Relaxed structures: Rb2NaRhI4Br2

Hydrostatic pressure was applied to Rb2NaRhI4Br2. The atoms and the lattice relaxed at each pressure.

Rb2NaRhI4Br2 (C2/m), relaxed in AM05 (SIESTA):
{"group": "C2/m", "cell": {"a": 13.482, "b": 7.98, "c": 7.523, "beta": 97.02}, "sites": [["Br", "4i", 0.1455, 0, 0.3209], ["I", "8j", 0.09, 0.2384, 0.7188], ["Na", "2a", 0, 0, 0], ["Rb", "4i", 0.1593, 0.5, 0.3329], ["Rh", "2c", 0, 0, 0.5]]}

Rb2NaRhI4Br2 (C2/m), at 1 GPa, relaxed in r2SCAN (our DFT code):
{"group": "C2/m", "cell": {"a": 13.156, "b": 7.731, "c": 7.012, "beta": 100.97}, "sites": [["Br", "4i", 0.152, 0, 0.3304], ["I", "8j", 0.0979, 0.2469, 0.7411], ["Na", "2a", 0, 0, 0], ["Rb", "4i", 0.1505, 0.5, 0.2845], ["Rh", "2c", 0, 0, 0.5]]}

Rb2NaRhI4Br2 (C2/m), at 1 GPa, relaxed in PBEsol (our DFT code):
{"group": "C2/m", "cell": {"a": 12.919, "b": 7.574, "c": 6.978, "beta": 100.64}, "sites": [["Br", "4i", 0.1534, 0, 0.3308], ["I", "8j", 0.0984, 0.2487, 0.737], ["Na", "2a", 0, 0, 0], ["Rb", "4i", 0.1504, 0.5, 0.2862], ["Rh", "2c", 0, 0, 0.5]]}

Rb2NaRhI4Br2 (C2/m), at 1 GPa, relaxed in AM05 (SIESTA):
{"group": "C2/m", "cell": {"a": 13.145, "b": 7.726, "c": 7.146, "beta": 99.48}, "sites": [["Br", "4i", 0.1507, 0, 0.3264], ["I", "8j", 0.096, 0.246, 0.7329], ["Na", "2a", 0, 0, 0], ["Rb", "4i", 0.1531, 0.5, 0.3003], ["Rh", "2c", 0, 0, 0.5]]}

Rb2NaRhI4Br2 (C2/m), at 2 GPa, relaxed in r2SCAN (our DFT code):
{"group": "C2/m", "cell": {"a": 12.962, "b": 7.617, "c": 6.857, "beta": 101.84}, "sites": [["Br", "4i", 0.1548, 0, 0.3328], ["I", "8j", 0.1008, 0.2495, 0.7473], ["Na", "2a", 0, 0, 0], ["Rb", "4i", 0.1478, 0.5, 0.2727], ["Rh", "2c", 0, 0, 0.5]]}

Rb2NaRhI4Br2 (C2/m), at 2 GPa, relaxed in PBEsol (our DFT code):
{"group": "C2/m", "cell": {"a": 12.739, "b": 7.467, "c": 6.801, "beta": 102.01}, "sites": [["Br", "4i", 0.1565, 0, 0.3351], ["I", "8j", 0.1024, 0.2512, 0.7452], ["Na", "2a", 0, 0, 0], ["Rb", "4i", 0.1464, 0.5, 0.2709], ["Rh", "2c", 0, 0, 0.5]]}

Rb2NaRhI4Br2 (C2/m), at 2 GPa, relaxed in AM05 (SIESTA):
{"group": "C2/m", "cell": {"a": 12.932, "b": 7.588, "c": 6.926, "beta": 101.08}, "sites": [["Br", "4i", 0.1542, 0, 0.3312], ["I", "8j", 0.1003, 0.2496, 0.7423], ["Na", "2a", 0, 0, 0], ["Rb", "4i", 0.1488, 0.5, 0.2813], ["Rh", "2c", 0, 0, 0.5]]}

Rb2NaRhI4Br2 (C2/m), at 4 GPa, relaxed in r2SCAN (our DFT code):
{"group": "C2/m", "cell": {"a": 12.693, "b": 7.458, "c": 6.66, "beta": 102.54}, "sites": [["Br", "4i", 0.1583, 0, 0.334], ["I", "8j", 0.1049, 0.2521, 0.7542], ["Na", "2a", 0, 0, 0], ["Rb", "4i", 0.144, 0.5, 0.2649], ["Rh", "2c", 0, 0, 0.5]]}

Rb2NaRhI4Br2 (C2/m), at 4 GPa, relaxed in PBEsol (our DFT code):
{"group": "C2/m", "cell": {"a": 12.494, "b": 7.314, "c": 6.599, "beta": 103.11}, "sites": [["Br", "4i", 0.1599, 0, 0.3376], ["I", "8j", 0.1077, 0.2532, 0.7541], ["Na", "2a", 0, 0, 0], ["Rb", "4i", 0.1409, 0.5, 0.2628], ["Rh", "2c", 0, 0, 0.5]]}

Rb2NaRhI4Br2 (C2/m), at 4 GPa, relaxed in AM05 (SIESTA):
{"group": "C2/m", "cell": {"a": 12.645, "b": 7.408, "c": 6.692, "beta": 102.47}, "sites": [["Br", "4i", 0.1583, 0, 0.3348], ["I", "8j", 0.106, 0.2525, 0.7525], ["Na", "2a", 0, 0, 0], ["Rb", "4i", 0.1431, 0.5, 0.2683], ["Rh", "2c", 0, 0, 0.5]]}
